Crystal record: KRbCu2ZrTe4 (P2)

This crystal was modelled from Rb2Li2ZrTe4 (C222; itself a constructed crystal) by replacing 50% of the Rb by K in an ordered pattern, then replacing Li by Cu.

Method
HSE06: hybrid DFT (our DFT code), gave the structure
r2SCAN: meta-GGA DFT (our DFT code), relaxed for itself
SevenNet-l3i5: machine-learned potential, relaxed for itself
revTPSS: meta-GGA DFT (VASP), at the HSE06 geometry

Computing times, on virtual CPUs of a shared AMD EPYC server
Method | k-points | One run
HSE06 (our DFT code) | 3×3×3 | 89 s on 2 CPUs
r2SCAN (our DFT code) | 4×4×4 | 2.1 min on 1 CPU
revTPSS (VASP) | 4×4×4 | not given
DD-RSH-CAM (VASP) | 2×2×2 | not given
SevenNet-l3i5 | n/a | under 1 s on 1 CPU
One run is the wall time to compute the 9-atom cell from scratch, at fixed geometry with those k-points, plus any analysis of its bands, orbitals and charges, which differs between methods. One run of DD-RSH-CAM (VASP) leaves out the run for its permittivity. Semilocal runs correct the energies, forces and stresses of HSE06 (our DFT code) for a coarse k-mesh, and a single run's time leaves them out.

Spin-orbit coupling is left out of the properties listed below, though the crystal holds Te. The HSE06 k-mesh is coarse, which can put its gap about 0.05 eV off.

Structure
The crystal is monoclinic (P2). Its primitive cell in extended XYZ format, in Å:
9
Lattice="3.1055 -7.3758 0 3.1494 7.3993 0 0 0 6.2534" pbc="T T T"
Cu 0 0 6.253
Cu 3.127 0.012 3.13
K 1.575 3.7 1.523
Rb 1.553 -3.688 4.699
Zr 3.127 0.012 0.007
Te 4.727 -1.505 4.661
Te 1.528 1.528 4.661
Te 4.722 1.537 1.603
Te 1.533 -1.513 1.603

Properties
Property | Method and value
Band gap (eV) | HSE06 gives 1.94, r2SCAN gives 1.49, revTPSS gives 1.31
Formation energy (eV/atom) | HSE06 gives −0.902, r2SCAN gives −0.885, SevenNet-l3i5 gives −0.762
Volume per atom (Å³) | HSE06 gives 32.11, r2SCAN gives 31.53, SevenNet-l3i5 gives 32.61
Bulk modulus (GPa) | SevenNet-l3i5 gives 21
Harmonic-mean electron mass (m_e) | r2SCAN gives 0.621
Harmonic-mean hole mass (m_e) | r2SCAN gives 0.72
Shear modulus (GPa) | SevenNet-l3i5 gives 9

In HSE06 the gap is indirect.

Stability
At 0 K, HSE06 finds no imaginary vibration at the zone centre.